Relaxed point defects in SnBiCuO2S (P4/nmm)

Each is one defect in a periodic cell, named by the atoms that it adds and removes. Nearby atoms may have rearranged, and its site needn't be the most stable one. Unless it was free, the lattice is the bulk crystal's, which may come from another functional.

Bi in place of one Cu atom (Bi17Cu15O32S16Sn16, charge +2), loosely relaxed in r2SCAN+rVV10:
96
Lattice="7.6523 7.6523 0 -7.6523 7.6523 0 0 0 13.3415" pbc="T T T"
Sn -0.946 2.871 1.167
Sn 2.873 2.872 1.186
Sn -4.778 6.691 1.187
Sn -0.957 6.693 1.166
Sn 2.873 6.704 1.168
Sn -0.957 10.524 1.165
Sn 2.873 10.513 1.166
Sn -0.948 14.345 1.167
O -0.936 0.956 2.315
O 0.96 2.867 2.323
O -0.951 4.783 2.285
O 2.875 4.8 2.302
O -6.694 6.696 2.322
O -2.865 6.696 2.321
O 0.952 6.716 2.296
O 4.794 6.715 2.297
O -4.779 8.608 2.334
O -0.966 8.608 2.313
O 2.875 8.609 2.325
O -2.868 10.52 2.32
O 0.952 10.501 2.295
O 4.794 10.501 2.296
O -0.953 12.433 2.285
O 2.875 12.415 2.303
Bi 0.908 0.955 3.539
Bi -2.814 8.608 3.538
Bi -2.854 4.734 3.577
Bi 0.947 4.83 3.577
Bi 4.798 4.829 3.577
Bi 0.985 8.609 3.612
Bi 4.76 8.609 3.612
Bi 0.948 12.387 3.576
S -0.974 2.878 5.204
S 2.865 3.185 5.207
S -4.786 6.377 5.201
S -0.939 6.686 5.203
S 2.869 6.731 5.205
S 6.68 6.684 5.204
S -0.941 10.529 5.206
S 2.869 10.484 5.205
Cu 0.862 3.008 6.63
Cu -2.76 6.559 6.632
Cu 0.964 6.707 6.633
Cu 4.781 6.703 6.633
Cu -0.866 8.608 6.623
Cu 6.595 8.603 6.622
Cu 0.965 10.509 6.633
Cu 4.783 10.51 6.633
Cu -2.768 10.661 6.63
Cu 0.86 14.199 6.629
Cu -0.958 4.778 6.708
Bi -4.78 8.605 6.671
Cu 2.865 8.608 6.708
Cu -0.962 12.433 6.709
Cu 2.864 4.919 6.793
Cu 2.865 12.3 6.79
S 0.688 0.957 8.149
S -2.858 4.761 8.136
S 0.941 4.805 8.14
S 4.794 4.802 8.139
S 0.979 8.608 8.124
S 4.758 8.607 8.122
S 0.942 12.41 8.139
S -2.602 8.604 8.162
Bi 2.866 6.72 9.73
Bi 2.866 10.496 9.729
Bi -0.997 2.88 9.756
Bi 2.867 2.913 9.8
Bi -4.785 6.648 9.801
Bi -0.921 6.683 9.755
Bi 6.655 6.683 9.756
Bi -0.923 10.532 9.755
O 0.953 2.87 11.017
O -4.786 4.791 11.031
O 2.866 4.77 11.03
O -2.875 6.69 11.018
O 0.966 6.688 11.036
O 4.764 6.688 11.034
O -4.785 8.608 11.017
O -0.946 8.608 11.035
O 2.865 8.608 11.017
O 6.679 8.608 11.036
O -2.876 10.524 11.018
O 0.966 10.527 11.034
O 4.763 10.527 11.034
O -0.96 12.435 11.049
O 0.952 14.344 11.017
O -0.959 4.781 11.05
Sn 0.946 0.955 12.155
Sn -2.87 4.782 12.172
Sn 0.949 4.78 12.172
Sn 4.781 4.781 12.171
Sn -2.869 8.607 12.154
Sn 0.954 8.608 12.168
Sn 4.774 8.608 12.166
Sn 0.948 12.434 12.171

Bi in place of one Cu atom (Bi17Cu15O32S16Sn16, charge +1, atomic moments summing to 0.8 μB), loosely relaxed in r2SCAN+rVV10:
96
Lattice="7.6523 7.6523 0 -7.6523 7.6523 0 0 0 13.3415" pbc="T T T"
Sn -0.942 2.879 1.152
Sn -4.777 6.694 1.194
Sn -0.954 6.692 1.169
Sn 2.875 6.701 1.156
Sn -4.779 10.522 1.194
Sn -0.954 10.524 1.17
Sn 2.875 10.514 1.155
Sn -0.944 14.336 1.151
O 0.968 2.886 2.321
O -0.939 4.788 2.275
O 2.884 4.808 2.298
O -2.864 6.694 2.333
O 0.959 6.724 2.288
O 4.795 6.715 2.275
O -0.973 8.608 2.32
O 2.879 8.608 2.315
O 6.694 8.607 2.255
O -2.866 10.522 2.333
O 0.96 10.493 2.288
O 4.796 10.5 2.275
O -0.94 12.428 2.275
O 2.884 12.407 2.298
O 0.967 14.329 2.319
O -4.772 8.608 2.351
Bi 0.89 0.955 3.539
Bi -2.852 4.733 3.582
Bi 0.958 4.83 3.576
Bi 4.8 4.83 3.582
Bi -2.807 8.608 3.551
Bi 0.998 8.608 3.62
Bi 4.769 8.607 3.576
Bi 0.958 12.387 3.576
S -0.945 2.866 5.209
S 2.947 3.344 5.238
S -4.705 6.219 5.237
S -0.954 6.695 5.214
S 2.88 6.764 5.2
S -0.953 10.521 5.214
S 2.88 10.451 5.2
S -0.945 14.351 5.21
Bi -4.995 8.607 6.387
Cu 0.849 3.106 6.626
Cu 0.948 6.733 6.631
Cu 4.805 6.724 6.634
Cu 0.949 10.483 6.631
Cu 4.806 10.491 6.634
Cu 0.85 14.105 6.624
Cu -0.995 4.823 6.703
Cu -2.794 6.64 6.703
Cu -0.924 8.608 6.652
Cu 2.873 8.608 6.707
Cu 6.644 8.608 6.66
Cu -2.795 10.573 6.702
Cu -0.996 12.393 6.703
Cu 2.864 5.003 6.862
Cu 2.864 12.214 6.863
S 4.814 4.816 8.15
S 0.98 8.608 8.127
S 4.773 8.607 8.13
S 0.751 0.958 8.205
S -2.838 4.746 8.15
S 0.933 4.83 8.152
S -2.65 8.607 8.215
S 0.933 12.386 8.152
Bi -0.947 6.721 9.74
Bi 2.865 6.72 9.741
Bi -0.949 10.494 9.74
Bi 2.864 10.495 9.74
Bi -0.993 2.888 9.755
Bi 2.865 2.891 9.762
Bi -4.787 6.672 9.763
Bi 6.66 6.675 9.753
O 0.96 2.874 11.016
O -4.784 4.791 11.009
O 2.868 4.771 11.009
O -2.886 6.697 11.014
O 0.968 6.701 11.033
O 4.771 6.691 11.037
O -4.793 8.608 11.009
O 2.874 8.608 11.033
O 6.683 8.608 11.037
O -2.886 10.517 11.014
O 0.967 10.514 11.032
O 4.769 10.524 11.037
O -0.962 12.429 11.05
O 0.959 14.341 11.017
O -0.962 4.786 11.051
O -0.947 8.608 11.064
Sn 0.947 0.955 12.149
Sn -2.873 4.788 12.159
Sn 0.951 4.784 12.156
Sn -2.886 8.607 12.156
Sn 0.958 8.608 12.176
Sn 4.785 8.607 12.168
Sn -2.873 12.426 12.158
Sn 0.95 12.43 12.155

Sn in place of one O atom (Bi16Cu16O31S16Sn17, charge +2), loosely relaxed in r2SCAN+rVV10:
96
Lattice="7.6523 7.6523 0 -7.6523 7.6523 0 0 0 13.3415" pbc="T T T"
Sn -5.239 6.037 0.816
Sn 2.496 3.481 0.872
Sn -0.997 2.875 1.236
Sn 6.633 6.695 1.229
Sn -0.931 6.794 1.303
Sn 2.922 6.813 1.278
Sn -0.962 10.428 1.29
Sn 2.929 10.408 1.271
Sn -4.199 8.551 1.538
O 0.903 14.161 2.236
O -0.917 0.959 2.293
O 0.937 3.032 2.258
O 2.896 12.354 2.337
O -2.822 2.888 2.415
O -1.022 4.91 2.384
O 2.898 4.879 2.355
O 1.01 6.728 2.385
O 4.828 6.69 2.427
O -2.875 6.997 2.396
O -2.93 10.207 2.355
O 1.017 10.504 2.376
O -1.044 12.293 2.389
O 2.961 8.614 2.453
O -0.825 8.63 2.555
Bi -2.909 4.842 3.638
Bi 0.897 4.834 3.687
Bi 4.748 4.758 3.663
Bi -6.391 8.618 3.665
Bi 1.103 8.62 3.738
Bi 4.984 8.622 3.711
Bi 0.89 12.381 3.681
Bi -2.545 8.623 4.098
S -0.959 2.935 5.219
S -0.959 14.292 5.217
S 2.82 2.878 5.269
S -4.827 6.685 5.266
S -0.93 6.674 5.336
S 2.887 6.672 5.267
S -0.927 10.558 5.344
S 2.891 10.552 5.266
Cu -0.923 0.964 6.619
Cu -2.847 2.872 6.633
Cu 4.807 6.712 6.631
Cu 0.941 2.881 6.701
Cu -0.998 4.733 6.738
Cu 2.838 4.8 6.73
Cu -2.911 6.655 6.711
Cu 1.009 6.703 6.713
Cu -4.815 8.6 6.703
Cu 2.915 8.614 6.687
Cu 1.013 10.512 6.713
Cu -2.918 10.561 6.716
Cu 2.839 12.424 6.73
Cu -0.997 12.496 6.746
Cu 0.939 14.333 6.7
Cu -0.913 8.607 6.808
S 0.92 0.954 8.108
S -2.911 4.781 8.137
S 0.92 4.787 8.129
S 4.737 4.784 8.131
S -2.89 8.606 8.087
S 1.002 8.605 8.125
S 4.82 8.611 8.095
S 0.924 12.427 8.13
Bi -0.981 10.506 9.628
Bi -0.975 2.85 9.682
Bi 2.841 2.866 9.7
Bi -4.809 6.682 9.701
Bi -0.969 6.687 9.651
Bi 2.877 6.705 9.7
Bi 6.669 6.716 9.665
Bi 2.885 10.507 9.691
O -0.952 8.603 10.931
O 0.935 10.514 10.95
O -0.992 12.408 10.948
O -2.877 2.876 10.997
O 0.927 2.882 11
O -0.974 4.797 10.98
O 2.841 4.786 10.977
O -2.889 6.694 10.967
O 0.942 6.692 10.975
O 4.772 6.686 10.996
O -4.805 8.599 11.007
O 2.867 8.61 10.993
O 6.688 8.604 10.978
O -2.895 10.507 10.958
O 2.833 12.417 10.98
O 0.914 14.315 10.981
Sn 0.902 4.821 12.025
Sn 0.872 12.371 11.988
Sn 0.924 0.944 12.1
Sn -2.879 4.783 12.106
Sn 4.773 4.772 12.096
Sn -2.823 8.604 12.053
Sn 0.938 8.61 12.11
Sn 4.773 8.606 12.127

Sn in place of one O atom (Bi16Cu16O31S16Sn17, charge +4), loosely relaxed in r2SCAN+rVV10:
96
Lattice="7.6523 7.6523 0 -7.6523 7.6523 0 0 0 13.3415" pbc="T T T"
Sn 2.433 3.432 0.915
Sn -5.316 6.099 0.856
Sn -1.078 2.938 1.215
Sn 6.549 6.638 1.222
Sn 2.878 10.44 1.25
Sn -0.881 6.789 1.316
Sn 2.886 6.789 1.262
Sn -3.939 8.552 1.328
Sn -0.922 10.439 1.319
O -0.968 0.967 2.314
O 0.874 2.98 2.276
O -2.89 10.132 2.332
O 2.853 12.406 2.335
O 0.833 14.224 2.26
O -2.878 2.905 2.411
O 2.877 4.83 2.361
O -1.019 4.898 2.382
O 1.018 6.708 2.421
O 4.773 6.692 2.44
O -2.84 7.022 2.365
O 2.916 8.621 2.407
O 1.003 10.526 2.412
O -1.062 12.311 2.399
O -0.788 8.618 2.568
Bi 0.888 0.975 3.565
Bi -2.954 4.884 3.626
Bi 0.885 4.827 3.72
Bi 4.704 4.786 3.701
Bi 4.837 8.647 3.718
Bi 0.873 12.399 3.712
Bi 1.095 8.623 3.759
Bi -2.498 8.638 4.136
S -0.888 2.818 5.176
S -4.778 6.71 5.228
S -4.765 10.504 5.231
S -0.91 14.378 5.181
S -0.892 6.647 5.334
S 2.929 6.664 5.26
S -0.894 10.558 5.35
S 2.93 10.561 5.255
Cu 0.972 2.846 6.636
Cu -2.827 2.875 6.641
Cu -6.689 6.716 6.636
Cu 4.823 6.71 6.648
Cu -0.944 0.966 6.707
Cu -0.942 4.701 6.734
Cu -4.79 4.821 6.705
Cu 2.864 4.75 6.706
Cu -2.894 6.656 6.698
Cu 1.041 6.69 6.72
Cu -4.805 8.611 6.699
Cu 2.914 8.623 6.709
Cu 1.052 10.512 6.728
Cu -2.895 10.551 6.729
Cu -0.951 12.522 6.75
Cu -0.908 8.597 6.822
S -2.851 4.753 8.104
S 0.962 4.76 8.115
S 4.792 4.804 8.111
S -6.69 8.6 8.118
S -2.863 8.596 8.097
S 1.015 8.596 8.132
S 4.82 8.609 8.104
S 0.959 12.438 8.112
Bi -0.991 2.854 9.69
Bi 2.819 2.875 9.666
Bi -4.833 6.677 9.656
Bi -0.96 6.673 9.674
Bi 2.882 6.704 9.703
Bi 6.649 6.708 9.68
Bi -0.975 10.516 9.667
Bi 2.888 10.502 9.691
O -2.877 2.881 11.01
O 0.94 2.87 10.988
O -0.965 4.791 11.007
O 2.844 4.776 10.976
O -2.887 6.705 10.985
O 0.948 6.694 10.998
O 4.773 6.68 11.016
O -4.796 8.596 10.981
O -0.994 8.597 11.026
O 2.874 8.608 10.997
O 6.682 8.604 10.996
O -2.892 10.486 10.997
O 0.939 10.511 10.982
O -0.979 12.414 10.993
O 2.837 12.425 10.97
O 0.929 14.331 10.969
Sn -2.882 8.591 11.947
Sn 0.923 4.806 12.027
Sn 0.908 12.393 11.987
Sn 0.909 0.947 12.088
Sn -2.897 4.779 12.119
Sn 4.755 4.775 12.12
Sn 0.97 8.606 12.148
Sn 4.764 8.608 12.139

Sn in place of one O atom (Bi16Cu16O31S16Sn17, charge -2), loosely relaxed in r2SCAN+rVV10:
96
Lattice="7.6523 7.6523 0 -7.6523 7.6523 0 0 0 13.3415" pbc="T T T"
Sn 2.85 3.66 1.027
Sn -4.8 5.908 1.026
Sn -4.782 8.61 1.136
Sn -0.879 2.904 1.223
Sn -1.048 6.665 1.227
Sn -1.049 10.554 1.227
Sn -0.879 14.316 1.223
Sn 2.862 6.825 1.308
Sn 2.861 10.393 1.307
O -0.844 0.959 2.332
O 1.022 3.123 2.338
O -2.953 6.439 2.336
O 0.859 6.76 2.348
O -1.079 8.608 2.346
O 0.857 10.456 2.348
O -2.952 10.779 2.34
O 1.02 14.1 2.341
O -2.779 2.808 2.35
O -0.962 4.787 2.388
O 4.875 6.759 2.351
O -0.961 12.432 2.386
O 2.866 8.609 2.514
O 2.868 5.095 2.646
O 2.864 12.124 2.644
Bi -6.543 8.608 3.484
Bi -3.056 8.611 3.451
Bi -2.824 4.718 3.737
Bi 4.83 4.849 3.738
Bi 0.896 4.851 3.739
Bi 0.812 8.609 3.685
Bi 4.916 8.61 3.68
Bi 0.896 12.368 3.738
S 2.86 2.878 5.214
S -4.792 6.688 5.213
S -0.933 2.86 5.305
S -0.994 6.702 5.298
S 2.856 6.765 5.328
S -0.993 10.516 5.299
S 2.856 10.453 5.327
S -0.932 14.36 5.305
Cu 1.002 2.857 6.642
Cu 2.844 4.813 6.647
Cu -6.65 6.706 6.643
Cu -2.928 6.716 6.641
Cu -4.8 8.609 6.631
Cu -2.928 10.501 6.64
Cu 2.844 12.405 6.646
Cu -0.924 0.958 6.719
Cu -2.852 2.866 6.654
Cu -0.979 4.792 6.715
Cu 0.919 6.715 6.668
Cu 4.8 6.698 6.653
Cu -1.017 8.609 6.708
Cu 0.919 10.5 6.668
Cu -0.979 12.427 6.716
Cu 2.858 8.609 6.779
S -2.911 4.8 8.102
S 0.962 4.767 8.105
S 4.741 4.764 8.103
S -6.66 8.608 8.125
S -2.922 8.608 8.122
S 0.913 8.608 8.142
S 4.803 8.608 8.132
S 0.963 12.448 8.105
Bi -0.962 2.869 9.623
Bi -0.982 6.7 9.624
Bi 6.691 6.695 9.622
Bi -0.982 10.516 9.625
Bi 2.852 2.856 9.741
Bi -4.8 6.707 9.742
Bi 2.854 6.683 9.681
Bi 2.855 10.532 9.681
O -0.971 4.786 10.884
O 0.929 6.714 10.935
O 4.782 6.705 10.936
O -0.959 8.608 10.906
O 6.659 8.608 10.885
O 0.93 10.503 10.935
O 4.781 10.511 10.937
O -0.971 12.431 10.884
O 0.934 2.883 11.002
O 2.853 4.814 11.012
O -2.882 6.685 10.998
O -4.809 8.608 11.018
O 2.859 8.608 10.98
O -2.883 10.532 10.998
O 2.852 12.402 11.012
O 0.933 14.333 11.003
Sn 0.831 0.956 12.117
Sn -2.831 4.742 12.092
Sn 0.885 4.825 12.094
Sn 4.821 4.822 12.092
Sn -2.801 8.608 12.111
Sn 0.924 8.608 12.084
Sn 4.78 8.608 12.079
Sn 0.886 12.391 12.094

Sn in place of one O atom (Bi16Cu16O31S16Sn17, charge +3, atomic moments summing to 0.7 μB), loosely relaxed in r2SCAN+rVV10:
96
Lattice="7.6523 7.6523 0 -7.6523 7.6523 0 0 0 13.3415" pbc="T T T"
Sn -5.274 6.03 0.848
Sn 2.482 3.478 0.915
Sn -1.026 2.914 1.226
Sn 6.593 6.659 1.23
Sn -0.912 6.792 1.307
Sn 2.907 6.81 1.28
Sn -0.956 10.436 1.302
Sn 2.907 10.414 1.267
Sn -4.055 8.542 1.375
O -0.891 0.964 2.304
O 0.91 3.033 2.279
O -2.93 10.143 2.319
O 0.869 14.162 2.254
O -2.831 2.887 2.415
O -1.025 4.911 2.388
O 2.9 4.872 2.371
O 1.008 6.723 2.407
O 4.817 6.707 2.444
O -2.869 7.023 2.367
O 2.947 8.619 2.444
O 1 10.512 2.393
O -1.068 12.293 2.404
O 2.88 12.359 2.351
O -0.81 8.625 2.557
Bi -6.518 8.609 3.516
Bi -2.92 4.841 3.655
Bi 0.887 4.837 3.721
Bi 4.737 4.81 3.72
Bi 1.095 8.622 3.749
Bi 4.955 8.641 3.728
Bi 0.876 12.375 3.711
Bi -2.517 8.628 4.11
S -0.956 2.92 5.214
S 2.852 2.854 5.233
S -4.803 6.707 5.229
S -0.962 14.306 5.214
S -0.919 6.672 5.337
S 2.899 6.669 5.268
S 2.9 10.557 5.26
S -0.922 10.552 5.351
Cu -2.845 2.883 6.646
Cu 0.955 2.85 6.633
Cu -6.699 6.711 6.634
Cu -0.941 0.97 6.67
Cu -4.806 4.809 6.698
Cu 2.845 4.759 6.7
Cu -2.906 6.659 6.69
Cu 1.014 6.687 6.725
Cu 4.809 6.707 6.653
Cu -4.812 8.607 6.701
Cu 2.904 8.618 6.698
Cu 1.026 10.519 6.726
Cu -2.913 10.554 6.715
Cu -0.98 4.725 6.771
Cu -0.922 8.606 6.816
Cu -0.982 12.507 6.779
S 0.936 0.95 8.107
S -2.899 4.782 8.134
S 0.946 4.765 8.122
S 4.749 4.786 8.132
S -2.881 8.601 8.097
S 1.002 8.601 8.13
S 4.813 8.615 8.099
S 0.945 12.441 8.117
Bi -0.975 10.515 9.644
Bi -0.982 2.85 9.681
Bi 2.832 2.868 9.677
Bi -4.817 6.679 9.671
Bi -0.96 6.674 9.66
Bi 2.877 6.702 9.698
Bi 6.66 6.715 9.665
Bi 2.885 10.504 9.687
O -2.877 2.88 11.002
O 0.934 2.875 10.993
O -0.968 4.791 10.999
O 2.843 4.779 10.975
O -2.885 6.7 10.977
O 0.945 6.69 10.992
O 4.773 6.682 11.005
O -4.793 8.598 10.995
O -0.968 8.6 10.969
O 2.869 8.609 10.999
O 6.686 8.604 10.982
O -2.889 10.497 10.977
O 0.937 10.515 10.973
O -0.983 12.414 10.976
O 2.835 12.422 10.971
O 0.922 14.323 10.972
Sn 0.916 4.809 12.03
Sn -2.843 8.598 11.984
Sn 0.893 12.386 11.986
Sn 0.918 0.945 12.089
Sn -2.888 4.779 12.112
Sn 4.763 4.775 12.105
Sn 0.954 8.607 12.134
Sn 4.769 8.606 12.132

Sn in place of one O atom (Bi16Cu16O31S16Sn17, charge +1, atomic moments summing to 0.8 μB), loosely relaxed in r2SCAN+rVV10:
96
Lattice="7.6523 7.6523 0 -7.6523 7.6523 0 0 0 13.3415" pbc="T T T"
Sn 2.752 3.284 0.951
Sn -4.898 6.282 0.95
Sn -0.948 6.629 1.092
Sn -0.949 10.586 1.098
Sn -0.916 2.814 1.192
Sn 2.839 6.817 1.204
Sn 6.735 6.751 1.191
Sn 2.839 10.4 1.207
O -2.922 6.44 2.085
O -1.156 8.607 2.091
O -2.925 10.774 2.084
Sn -3.453 8.607 2.159
O 1.058 2.886 2.27
O -0.915 4.716 2.317
O 2.812 4.946 2.296
O -6.594 6.677 2.27
O 0.856 6.743 2.315
O 4.802 6.75 2.295
O 0.857 10.471 2.314
O 4.803 10.465 2.294
O 2.813 12.273 2.296
O -0.918 12.501 2.316
O -0.867 0.957 2.355
O 2.813 8.608 2.446
Bi -2.862 4.725 3.547
Bi 4.789 4.837 3.547
Bi 0.915 4.793 3.634
Bi -6.506 8.608 3.58
Bi 0.808 8.609 3.577
Bi 0.914 12.421 3.632
Bi 4.861 8.609 3.672
Bi -2.758 8.608 4.917
S -0.962 2.862 5.227
S -0.915 6.5 5.244
S 2.852 6.708 5.202
S 6.691 6.7 5.227
S 2.851 10.508 5.202
S -0.915 10.714 5.244
S 2.832 2.949 5.323
S -4.821 6.612 5.322
Cu 0.936 6.726 6.637
Cu 4.761 6.731 6.627
Cu 2.878 8.608 6.612
Cu 0.934 10.488 6.638
Cu 4.761 10.485 6.626
Cu 0.905 2.857 6.695
Cu 2.841 4.882 6.704
Cu 6.664 8.607 6.686
Cu 2.84 12.333 6.705
Cu 0.905 14.353 6.695
Cu -0.998 4.679 6.767
Cu -2.891 6.538 6.825
Cu -4.924 8.607 6.767
Cu -2.888 10.675 6.825
Cu -0.997 12.536 6.767
Cu -0.952 8.605 7.092
S 0.949 4.785 8.116
S 1.032 8.606 8.094
S 4.773 8.608 8.112
S 0.948 12.428 8.117
S 0.899 0.953 8.158
S -2.894 4.703 8.169
S 4.758 4.858 8.168
S -2.961 8.606 8.183
Bi -0.957 2.837 9.707
Bi 2.85 2.89 9.726
Bi -4.803 6.674 9.727
Bi -0.964 6.651 9.691
Bi 2.863 6.708 9.698
Bi 6.696 6.725 9.707
Bi 2.862 10.505 9.696
Bi -0.963 10.561 9.693
O -0.967 8.606 10.916
O -0.947 0.955 11.028
O 0.96 2.873 11.008
O -0.966 4.759 10.996
O 2.858 4.809 10.983
O -2.876 6.666 10.993
O 0.927 6.687 10.977
O 4.772 6.716 10.984
O -4.766 8.608 11.017
O 2.84 8.607 11.008
O -2.875 10.549 10.994
O 0.929 10.526 10.978
O 4.77 10.498 10.984
O 2.857 12.404 10.981
O -0.965 12.455 10.996
O 0.959 14.342 11.011
Sn -2.878 4.745 12.113
Sn 0.933 4.803 12.102
Sn 4.777 4.817 12.114
Sn -2.831 8.607 12.08
Sn 0.917 8.606 12.103
Sn 4.765 8.607 12.137
Sn 0.934 12.41 12.101
Sn -6.677 8.608 12.152

Sn in place of one O atom (Bi16Cu16O31S16Sn17, charge -1, atomic moments summing to 0.8 μB), loosely relaxed in r2SCAN+rVV10:
96
Lattice="7.6523 7.6523 0 -7.6523 7.6523 0 0 0 13.3415" pbc="T T T"
Sn 2.849 3.677 1.019
Sn -4.803 5.887 1.015
Sn -4.789 8.613 1.038
Sn -0.883 2.888 1.233
Sn -1.047 6.678 1.233
Sn -1.047 10.541 1.233
Sn -0.883 14.333 1.233
Sn 2.862 6.831 1.311
Sn 2.861 10.387 1.309
O 1.038 3.09 2.334
O -2.973 6.481 2.333
O -2.97 10.739 2.336
O 1.039 14.132 2.334
O -0.818 0.959 2.368
O -2.78 2.805 2.355
O -0.966 4.786 2.374
O 0.854 6.76 2.354
O 4.874 6.763 2.356
O -1.108 8.609 2.373
O 0.853 10.456 2.354
O -0.964 12.435 2.372
O 2.865 8.61 2.516
O 2.866 5.092 2.643
O 2.863 12.127 2.641
Bi -6.515 8.609 3.532
Bi -3.08 8.61 3.506
Bi -2.828 4.727 3.728
Bi 0.895 4.845 3.731
Bi 4.827 4.842 3.729
Bi 0.813 8.609 3.688
Bi 4.911 8.61 3.688
Bi 0.894 12.375 3.73
S 2.862 2.871 5.23
S -4.791 6.695 5.229
S -0.93 2.862 5.288
S -1.002 6.705 5.283
S 2.856 6.745 5.321
S -1.002 10.515 5.283
S 2.857 10.473 5.32
S -0.929 14.358 5.288
Cu -2.849 2.862 6.649
Cu 0.995 2.854 6.647
Cu -6.657 6.708 6.648
Cu 4.803 6.702 6.648
Cu -0.931 0.958 6.714
Cu -0.977 4.788 6.71
Cu 2.845 4.814 6.68
Cu -2.921 6.712 6.65
Cu 0.916 6.713 6.66
Cu -4.8 8.609 6.694
Cu -1.001 8.609 6.708
Cu 2.854 8.608 6.73
Cu -2.92 10.505 6.65
Cu 0.917 10.503 6.66
Cu -0.976 12.431 6.71
Cu 2.844 12.404 6.68
S -2.9 4.794 8.102
S 0.953 4.768 8.103
S 4.753 4.77 8.102
S -6.677 8.608 8.129
S -2.908 8.608 8.124
S 0.922 8.608 8.131
S 4.796 8.608 8.123
S 0.953 12.448 8.103
Bi -0.967 2.867 9.627
Bi -0.976 6.698 9.624
Bi 6.685 6.696 9.626
Bi -0.976 10.519 9.625
Bi 2.855 2.868 9.73
Bi -4.796 6.695 9.73
Bi 2.855 6.689 9.682
Bi 2.855 10.526 9.682
O -0.972 4.784 10.882
O 0.929 6.716 10.937
O 4.78 6.713 10.94
O -0.967 8.607 10.923
O 6.676 8.607 10.922
O 0.93 10.5 10.937
O 4.78 10.503 10.94
O -0.972 12.433 10.882
O 0.937 2.877 11
O 2.854 4.812 11.007
O -2.883 6.691 10.998
O -4.802 8.608 10.999
O 2.857 8.608 10.982
O -2.883 10.525 10.998
O 2.854 12.403 11.007
O 0.936 14.339 11
Sn 0.856 0.955 12.082
Sn -2.832 4.74 12.089
Sn 0.883 4.825 12.089
Sn 4.821 4.824 12.088
Sn -2.803 8.608 12.08
Sn 0.931 8.608 12.094
Sn 4.773 8.608 12.095
Sn 0.885 12.39 12.089

Sn in place of one S atom (Bi16Cu16O32S15Sn17, charge -2), loosely relaxed in r2SCAN+rVV10:
96
Lattice="7.6523 7.6523 0 -7.6523 7.6523 0 0 0 13.3415" pbc="T T T"
Sn -0.948 2.868 1.2
Sn -4.778 6.698 1.2
Sn -0.952 6.693 1.19
Sn 2.877 6.697 1.191
Sn -4.78 10.519 1.199
Sn -0.952 10.524 1.191
Sn 2.877 10.522 1.191
Sn -0.95 14.35 1.199
O -0.947 0.956 2.349
O 0.962 2.868 2.344
O -0.946 4.787 2.329
O 2.87 4.788 2.328
O -6.691 6.697 2.342
O -2.862 6.7 2.327
O 0.958 6.704 2.337
O 4.783 6.702 2.322
O -4.78 8.609 2.349
O -0.946 8.609 2.343
O 2.867 8.61 2.342
O -2.863 10.517 2.324
O 0.959 10.514 2.337
O 4.783 10.516 2.321
O -0.946 12.432 2.327
O 2.87 12.429 2.329
Bi -2.868 4.783 3.638
Bi 0.961 4.797 3.619
Bi -6.69 8.608 3.643
Bi -2.85 8.61 3.62
Bi 0.96 8.61 3.637
Bi 4.773 8.609 3.618
Bi -2.868 12.435 3.636
Bi 0.961 12.421 3.618
S 2.916 2.918 5.146
S -1.001 14.297 5.149
S -1.001 2.915 5.15
S -4.743 6.648 5.15
S -0.957 6.694 5.213
S 2.869 6.695 5.214
S -0.957 10.522 5.213
S 2.87 10.523 5.216
Cu 0.969 2.89 6.475
Cu -4.717 8.609 6.514
Cu 6.639 8.6 6.516
Cu 0.962 14.309 6.494
Cu -2.858 2.858 6.64
Cu -2.866 6.699 6.641
Cu 0.959 6.711 6.64
Cu 4.79 6.701 6.638
Cu -2.866 10.515 6.641
Cu 0.96 10.503 6.641
Cu -0.943 4.765 6.707
Cu 2.849 4.771 6.705
Cu -0.947 8.608 6.703
Cu 2.85 8.609 6.701
Cu -0.95 12.445 6.709
Cu 2.853 12.444 6.707
S -2.872 4.781 8.054
S 0.954 4.814 8.085
S 4.777 4.781 8.055
S -2.858 8.607 8.079
S 0.954 8.607 8.094
S 4.769 8.606 8.078
S 0.953 12.4 8.085
Sn 0.958 0.958 8.169
Bi -0.897 2.811 9.654
Bi 2.812 2.814 9.659
Bi -4.841 6.75 9.658
Bi 6.753 6.753 9.654
Bi -0.98 6.677 9.768
Bi 2.889 6.679 9.768
Bi -0.981 10.54 9.768
Bi 2.89 10.54 9.768
O 0.95 6.716 11.014
O -0.952 8.609 11.023
O 2.858 8.61 11.023
O 0.951 10.502 11.011
O 0.953 2.891 11.06
O -0.943 4.825 11.07
O 2.849 4.83 11.073
O -2.836 6.707 11.066
O 4.74 6.711 11.063
O -4.766 8.608 11.059
O 6.677 8.607 11.059
O -2.837 10.509 11.065
O 4.741 10.506 11.063
O -0.944 12.391 11.071
O 2.85 12.385 11.075
O 0.952 14.324 11.059
Sn -2.873 4.78 12.141
Sn 4.778 4.785 12.14
Sn 0.952 8.61 12.14
Sn 0.955 0.955 12.161
Sn 0.951 4.787 12.161
Sn -2.874 8.608 12.158
Sn 4.782 8.608 12.16
Sn 0.951 12.428 12.16
